Relaxed surfaces of Ga11Cu3Rh5 (R3m)

Miller indices refer to the conventional cell with roughly a = 4.2 Å, c = 56.1 Å. A slab's termination, or an adsorbate's site, needn't be the most stable one. Unless it was free, the lattice is the bulk crystal's, which may come from another functional.

A (0001) slab (3 Cu, 11 Ga and 5 Rh atoms), relaxed in r2SCAN with the first 9 atoms held:
19
Lattice="4.1665 0 0 -2.0833 3.6083 0 0 0 31.7193" pbc="T T F"
Cu 2.083 1.203 11.565
Ga 0 0 12.634
Ga 2.083 1.203 14.079
Rh 0 0 15.099
Ga 0 2.406 15.732
Rh 2.083 1.203 16.905
Ga 0 0 17.658
Cu 0 2.406 18.429
Ga 2.083 1.203 19.476
Ga 0 0 7.371
Rh 0 2.406 8.301
Ga 2.083 1.203 8.81
Rh 0 0 10.131
Ga 0 2.406 10.814
Ga 0 2.406 20.875
Cu 2.083 1.203 21.859
Ga 0 0 23.039
Rh 0 2.406 23.355
Ga 2.083 1.203 24.394

A (11-20) slab (15 Cu, 55 Ga and 25 Rh atoms), relaxed in r2SCAN:
95
Lattice="7.2166 0 0 2.4055 18.769 0 0 0 22.673" pbc="T T F"
Ga 7.219 2.768 7.034
Ga 4.806 9.329 7.025
Ga 2.403 16.164 7.008
Ga 2.488 0.75 7.123
Ga 7.259 7.568 7.103
Ga 2.401 11.146 7.052
Ga 4.842 14.434 7.096
Ga 7.181 17.988 7.128
Cu 4.83 1.762 7.226
Rh 2.411 3.236 7.238
Ga 4.74 4.335 7.151
Ga 2.465 5.844 7.227
Rh 4.854 6.835 7.249
Cu 7.219 10.17 7.185
Ga 7.303 12.74 7.195
Rh 2.438 13.655 7.242
Cu 4.816 17.013 7.211
Rh 2.388 8.63 7.272
Rh 7.203 15.457 7.274
Ga 6.021 0.67 9.184
Ga 1.2 4.369 9.202
Ga 6.012 5.778 9.211
Ga 3.598 7.494 9.243
Ga 5.978 11.205 9.161
Ga 3.591 12.671 9.202
Ga 8.415 14.363 9.244
Ga 3.609 18.052 9.162
Cu 1.204 1.728 9.272
Ga 3.614 2.727 9.261
Rh 6.043 3.176 9.287
Rh 1.171 6.877 9.307
Rh 5.992 8.694 9.312
Ga 8.399 9.432 9.254
Cu 3.612 10.152 9.252
Rh 5.989 13.668 9.277
Rh 3.602 15.5 9.317
Ga 6.007 16.245 9.264
Cu 8.446 17 9.258
Ga 2.41 0.664 11.337
Cu 4.815 1.718 11.337
Ga 7.234 2.689 11.337
Rh 2.42 3.165 11.337
Ga 4.843 4.385 11.337
Ga 2.379 5.737 11.337
Rh 4.736 6.878 11.337
Ga 7.154 7.425 11.337
Rh 2.382 8.716 11.337
Ga 4.782 9.439 11.337
Cu 7.205 10.159 11.337
Ga 2.407 11.226 11.337
Ga 7.181 12.659 11.337
Rh 2.353 13.679 11.337
Ga 4.773 14.263 11.337
Rh 7.206 15.489 11.337
Ga 2.388 16.266 11.337
Cu 4.818 17.005 11.337
Ga 7.223 18.058 11.337
Cu 1.204 1.728 13.401
Ga 3.614 2.727 13.412
Rh 6.043 3.176 13.386
Rh 1.171 6.877 13.366
Ga 3.598 7.494 13.43
Rh 5.992 8.694 13.361
Ga 8.399 9.432 13.419
Cu 3.612 10.152 13.421
Rh 5.989 13.668 13.396
Ga 8.415 14.363 13.429
Rh 3.602 15.5 13.356
Ga 6.007 16.245 13.409
Cu 8.446 17 13.415
Ga 6.021 0.67 13.489
Ga 1.2 4.369 13.471
Ga 6.012 5.778 13.462
Ga 5.978 11.205 13.512
Ga 3.591 12.671 13.471
Ga 3.609 18.052 13.511
Cu 4.83 1.762 15.447
Rh 2.411 3.236 15.435
Ga 2.465 5.844 15.446
Rh 4.854 6.835 15.424
Rh 2.388 8.63 15.401
Rh 2.438 13.655 15.431
Rh 7.203 15.457 15.399
Ga 2.488 0.75 15.55
Ga 4.74 4.335 15.522
Cu 7.219 10.17 15.488
Ga 7.303 12.74 15.478
Cu 4.816 17.013 15.462
Ga 7.181 17.988 15.545
Ga 7.219 2.768 15.639
Ga 7.259 7.568 15.57
Ga 4.806 9.329 15.648
Ga 2.401 11.146 15.621
Ga 4.842 14.434 15.577
Ga 2.403 16.164 15.665

A (01-12) slab (9 Cu, 33 Ga and 15 Rh atoms), relaxed in r2SCAN with the first 19 atoms held:
57
Lattice="4.1665 0 0 0 18.9226 0 0 0 24.7359" pbc="T T F"
Ga 2.083 2.239 10.749
Ga 0 13.9 11.031
Ga 2.083 6.921 11.349
Cu 0 16.575 11.374
Ga 0 0.058 11.682
Cu 2.083 9.614 11.694
Rh 0 2.522 11.998
Ga 2.083 12.107 12.014
Ga 0 5.101 12.328
Rh 2.083 14.91 12.373
Rh 0 8.04 12.705
Ga 2.083 17.461 12.7
Cu 2.083 0.956 13.01
Ga 0 10.521 13.023
Ga 2.083 3.57 13.345
Rh 0 12.966 13.337
Rh 2.083 6.068 13.665
Ga 0 15.504 13.662
Ga 2.083 8.579 13.987
Ga 0 3.044 7.187
Ga 2.083 14.692 7.559
Ga 0 7.719 7.881
Cu 2.083 17.078 7.971
Ga 2.083 0.567 8.151
Cu 0 10.124 8.24
Rh 2.083 3.015 8.386
Ga 0 12.56 8.566
Rh 0 15.341 8.796
Ga 2.083 5.5 8.904
Ga 0 17.908 8.949
Rh 2.083 8.41 9.103
Ga 2.083 10.926 9.274
Cu 0 1.414 9.467
Rh 2.083 13.401 9.735
Ga 0 3.983 9.839
Rh 0 6.484 10.064
Ga 2.083 15.946 10.139
Ga 0 9.023 10.45
Ga 0 1.755 14.275
Ga 2.083 13.391 14.61
Ga 0 6.412 14.923
Cu 2.083 16.116 14.9
Cu 0 9.148 15.242
Ga 2.083 18.521 15.435
Rh 2.083 2.095 15.58
Ga 0 11.703 15.734
Ga 2.083 4.697 15.992
Rh 0 14.519 15.952
Ga 0 16.986 16.21
Rh 2.083 7.558 16.29
Cu 0 0.494 16.393
Ga 2.083 10.016 16.521
Ga 0 3.029 16.69
Rh 2.083 12.432 16.808
Rh 0 5.45 17.115
Ga 2.083 14.835 17.196
Ga 0 7.855 17.526

A (1 0 -1 22) slab (15 Cu, 55 Ga and 25 Rh atoms), relaxed in r2SCAN with the first 19 atoms held:
95
Lattice="4.1665 0 0 0 32.4416 0 0 0 23.0524" pbc="T T F"
Rh 0 3.084 11.345
Rh 0 0.061 11.449
Ga 2.083 7.475 11.392
Rh 0 14.851 11.388
Ga 2.083 19.281 11.378
Ga 2.083 25.186 11.37
Ga 2.083 28.103 11.416
Ga 2.083 4.469 11.472
Rh 0 11.844 11.469
Ga 2.083 16.267 11.47
Cu 0 17.694 11.537
Cu 0 23.635 11.478
Cu 0 5.875 11.568
Ga 2.083 10.272 11.606
Ga 2.083 13.191 11.649
Ga 2.083 22.041 11.646
Ga 2.083 1.361 11.695
Rh 0 26.421 11.707
Ga 2.083 30.869 11.674
Ga 2.083 10.354 7.134
Ga 2.083 18.99 7.081
Ga 2.083 31.095 7.121
Ga 2.083 1.713 7.183
Ga 2.083 7.411 7.24
Ga 2.083 13.452 7.184
Ga 2.083 28.216 7.192
Ga 2.083 21.858 7.277
Cu 0 0.002 7.41
Ga 2.083 4.439 7.411
Rh 0 6.008 7.418
Rh 0 8.967 7.374
Cu 0 11.739 7.407
Ga 2.083 16.134 7.376
Cu 0 17.678 7.367
Rh 0 29.723 7.398
Rh 0 20.373 7.516
Rh 0 26.823 7.509
Ga 2.083 25.39 7.721
Ga 0 22.285 9.066
Ga 0 1.533 9.287
Ga 0 4.448 9.254
Ga 0 13.32 9.291
Ga 0 16.225 9.26
Ga 0 25.147 9.342
Rh 2.083 0.072 9.404
Rh 2.083 8.905 9.429
Rh 2.083 11.871 9.387
Rh 2.083 29.563 9.435
Cu 2.083 2.88 9.55
Ga 0 7.353 9.49
Ga 0 10.265 9.531
Cu 2.083 14.703 9.525
Cu 2.083 20.658 9.45
Ga 0 19.083 9.553
Rh 2.083 23.488 9.561
Ga 0 28.027 9.632
Ga 0 30.919 9.566
Rh 2.083 5.987 13.398
Ga 0 10.346 13.429
Rh 2.083 17.819 13.381
Ga 0 22.218 13.445
Ga 0 30.945 13.438
Ga 0 7.417 13.538
Ga 0 19.257 13.549
Cu 2.083 26.545 13.493
Rh 2.083 2.965 13.601
Cu 2.083 8.809 13.63
Rh 2.083 14.81 13.617
Cu 2.083 20.65 13.631
Ga 0 27.989 13.634
Ga 0 1.373 13.725
Ga 0 13.253 13.686
Rh 2.083 29.346 13.723
Ga 0 4.303 13.82
Ga 0 25.029 13.797
Ga 0 16.16 13.863
Ga 2.083 1.049 15.317
Ga 2.083 12.991 15.362
Rh 0 8.955 15.479
Rh 0 20.832 15.485
Rh 0 6.055 15.568
Cu 0 11.6 15.618
Rh 0 17.934 15.595
Ga 2.083 25.079 15.626
Cu 0 29.392 15.627
Rh 0 32.08 15.61
Ga 2.083 4.618 15.689
Ga 2.083 16.497 15.696
Cu 0 23.515 15.654
Ga 2.083 27.701 15.846
Ga 2.083 22.2 15.943
Ga 2.083 7.478 16.011
Ga 2.083 10.255 15.994
Ga 2.083 19.372 16.035
Ga 2.083 30.75 15.983

A (1 0 -1 10) slab (12 Cu, 44 Ga and 20 Rh atoms), relaxed in r2SCAN with the first 29 atoms held:
76
Lattice="4.1665 0 0 0 22.2922 0 0 0 26.9188" pbc="T T F"
Ga 2.083 15.303 11.341
Cu 2.083 10.497 11.564
Ga 0 21.563 11.615
Rh 0 16.939 11.721
Ga 2.083 5.498 11.91
Ga 0 12.046 12
Cu 2.083 0.811 12.057
Rh 0 7.098 12.314
Ga 2.083 18.222 12.328
Ga 0 2.29 12.538
Cu 0 19.52 12.924
Ga 2.083 8.211 13.029
Ga 0 14.56 13.246
Rh 2.083 3.309 13.313
Rh 0 9.939 13.35
Ga 2.083 21.051 13.372
Ga 0 4.977 13.673
Rh 2.083 16.068 13.708
Ga 2.083 11.176 13.986
Ga 0 17.25 14.379
Cu 0 12.444 14.602
Ga 2.083 1.218 14.653
Rh 2.083 18.886 14.759
Ga 0 7.445 14.948
Ga 2.083 13.993 15.038
Cu 0 2.758 15.095
Rh 2.083 9.045 15.352
Ga 0 20.169 15.366
Ga 2.083 4.237 15.576
Ga 0 10.893 7.569
Ga 2.083 7.19 7.879
Rh 2.083 12.211 7.854
Ga 0 13.632 8.113
Cu 0 8.523 8.526
Rh 2.083 14.916 8.85
Ga 2.083 10 8.929
Ga 2.083 19.902 8.955
Ga 0 3.657 9.11
Ga 0 16.275 9.117
Cu 0 21.223 9.17
Ga 2.083 0.342 9.311
Rh 2.083 5.14 9.401
Cu 2.083 17.504 9.813
Ga 0 6.336 9.9
Rh 0 1.374 10.246
Ga 2.083 12.663 10.26
Ga 0 19.027 10.319
Rh 2.083 7.958 10.382
Ga 2.083 2.934 10.611
Rh 0 14.131 10.744
Ga 0 9.254 10.921
Cu 2.083 21.438 15.94
Ga 0 10.187 16.065
Ga 0 0.65 16.322
Rh 0 5.266 16.323
Ga 2.083 16.593 16.303
Rh 2.083 11.834 16.371
Ga 2.083 6.918 16.678
Rh 0 18.063 16.785
Ga 0 13.133 16.964
Cu 2.083 14.475 17.647
Ga 2.083 19.248 17.642
Ga 0 3.218 17.737
Rh 0 20.852 17.713
Ga 2.083 9.593 17.967
Ga 0 15.985 18.121
Cu 2.083 4.724 18.193
Rh 0 11.012 18.39
Ga 2.083 21.906 18.645
Cu 0 0.986 18.782
Ga 0 5.955 18.873
Ga 2.083 2.33 19.017
Rh 2.083 7.317 19.097
Ga 2.083 12.362 19.232
Rh 0 13.802 19.216
Ga 0 8.697 19.357

A (11-23) slab (15 Cu, 55 Ga and 25 Rh atoms), relaxed in r2SCAN with the first 37 atoms held:
95
Lattice="7.2166 0 0 -1.2028 18.8843 0 0 0 24.584" pbc="T T F"
Ga 3.608 12.361 10.338
Rh 6.014 13.376 10.451
Ga 1.203 14.004 10.52
Rh 3.608 15.17 10.65
Ga 6.014 15.919 10.733
Cu 1.203 16.685 10.818
Ga 3.608 17.726 10.933
Ga 2.406 0.212 11.086
Cu 4.811 1.264 11.202
Ga 0 2.244 11.311
Rh 2.406 2.681 11.36
Ga 4.811 3.884 11.493
Ga 2.406 5.265 11.646
Rh 4.811 6.387 11.771
Ga 0 6.935 11.832
Rh 2.406 8.209 11.973
Ga 4.811 8.903 12.05
Cu 0 9.633 12.131
Ga 2.406 10.696 12.249
Ga 0 12.131 12.409
Rh 2.406 13.146 12.521
Ga 4.811 13.775 12.591
Rh 0 14.94 12.72
Ga 2.406 15.689 12.803
Cu 4.811 16.455 12.888
Ga 0 17.496 13.004
Ga 4.811 18.866 13.156
Cu 1.203 1.035 13.273
Ga 3.608 2.014 13.382
Rh 6.014 2.451 13.43
Ga 1.203 3.654 13.564
Ga 6.014 5.035 13.717
Rh 1.203 6.157 13.842
Ga 3.608 6.705 13.902
Rh 6.014 7.979 14.044
Ga 1.203 8.673 14.121
Cu 3.608 9.403 14.202
Ga 0.053 3.173 7.187
Rh 2.416 3.535 7.372
Ga 2.498 5.995 7.534
Ga 4.758 4.406 7.62
Ga 0.082 7.595 7.626
Rh 4.907 6.875 7.743
Ga 4.849 9.38 7.765
Rh 2.436 8.618 7.932
Cu 0.037 10.146 8.001
Ga 2.437 11.132 7.967
Ga 0.104 12.682 8.27
Ga 4.868 14.321 8.359
Rh 2.468 13.561 8.458
Ga 2.402 16.083 8.497
Rh 0.008 15.344 8.671
Cu 4.807 16.862 8.791
Ga -0.025 17.865 8.772
Ga 6.079 0.4 9.045
Cu 1.213 1.461 9.091
Ga 3.566 2.307 9.13
Rh 5.968 2.864 9.256
Ga 1.287 4.131 9.49
Ga 6.088 5.549 9.609
Rh 1.209 6.622 9.734
Ga 3.632 7.26 9.792
Rh 6.035 8.428 9.957
Ga 1.214 9.181 9.984
Cu 3.643 9.878 10.073
Ga 6.004 10.938 10.095
Ga 5.987 10.444 14.403
Ga 3.608 11.898 14.522
Rh 6.008 12.894 14.554
Ga 1.216 13.574 14.669
Rh 3.615 14.698 14.728
Ga 6.018 15.456 14.863
Cu 1.228 16.213 14.928
Ga 3.575 17.219 15.088
Ga 1.341 18.678 15.182
Cu 4.82 0.878 15.371
Rh 2.361 2.325 15.448
Ga 4.685 3.419 15.633
Ga -0.095 1.992 15.655
Ga 2.461 4.89 15.768
Rh 4.881 5.885 15.809
Rh 2.407 7.675 16.013
Ga 0.055 6.606 16.076
Ga 4.809 8.339 16.337
Cu 0.023 9.197 16.268
Ga 2.419 10.147 16.514
Ga 0.105 11.728 16.543
Rh 2.456 12.654 16.587
Rh -0.008 14.4 16.744
Ga 4.862 13.341 16.821
Cu 1.16 0.424 16.997
Cu 4.788 15.915 16.967
Ga 4.933 18.419 17
Ga 2.4 15.123 17.103
Ga -0.026 16.858 17.149

A (10-17) slab (12 Cu, 44 Ga and 20 Rh atoms), relaxed in r2SCAN with the first 30 atoms held:
76
Lattice="4.1665 0 0 -2.0833 20.5709 0 0 0 27.9234" pbc="T T F"
Cu 2.083 10.742 11.491
Ga 0 19.437 11.545
Rh 0 7.27 11.73
Ga 2.083 15.529 11.98
Rh 2.083 3.375 12.159
Ga 0 12.21 12.151
Ga 2.083 8.265 12.602
Rh 0 17.091 12.598
Ga 0 4.972 12.761
Ga 2.083 1.108 13.176
Rh 0 9.927 13.175
Ga 2.083 18.27 13.387
Cu 0 2.567 13.84
Ga 0 14.512 13.754
Ga 2.083 11.056 13.987
Cu 0 19.466 14.169
Ga 0 7.224 14.387
Rh 2.083 15.936 14.434
Ga 2.083 3.958 14.534
Ga 0 0.343 14.838
Cu 0 12.219 14.783
Rh 2.083 8.746 15.023
Ga 0 17.005 15.273
Ga 2.083 13.687 15.443
Rh 0 4.852 15.452
Ga 0 9.742 15.894
Rh 2.083 18.568 15.89
Ga 2.083 6.449 16.054
Ga 0 2.585 16.468
Rh 2.083 11.404 16.467
Ga 2.083 8.039 7.382
Ga 0 11.775 7.634
Cu 2.083 20.114 7.602
Ga 2.083 0.944 7.802
Ga 0 4.331 8.061
Rh 2.083 13.048 8.084
Cu 0 9.277 8.202
Ga 2.083 17.804 8.162
Ga 0 14.453 8.456
Rh 2.083 5.767 8.554
Rh 0 1.896 8.836
Ga 2.083 10.683 8.833
Ga 0 6.88 9.226
Rh 2.083 15.654 9.347
Ga 2.083 3.397 9.425
Rh 2.083 8.418 9.95
Ga 2.083 20.232 10.013
Ga 0 16.796 10.051
Ga 2.083 13.093 10.527
Cu 2.083 1.099 10.569
Ga 0 9.619 10.674
Cu 2.083 17.96 10.892
Ga 2.083 5.751 11.101
Ga 0 2.473 11.209
Rh 0 14.466 11.182
Ga 0 19.74 16.667
Cu 2.083 4.058 17.121
Ga 2.083 16.082 17.081
Ga 0 12.571 17.225
Cu 0 0.337 17.4
Ga 2.083 8.858 17.711
Rh 0 17.468 17.782
Ga 0 5.331 17.905
Ga 2.083 1.77 17.97
Cu 2.083 13.8 18.111
Rh 0 10.241 18.309
Rh 2.083 6.379 18.645
Ga 0 15.211 18.792
Ga 2.083 18.52 18.808
Ga 0 7.852 19.047
Rh 0 20.094 19.091
Ga 2.083 11.457 19.336
Rh 0 12.883 19.552
Ga 2.083 4.125 19.765
Ga 0 0.513 20.111
Cu 2.083 1.837 20.397
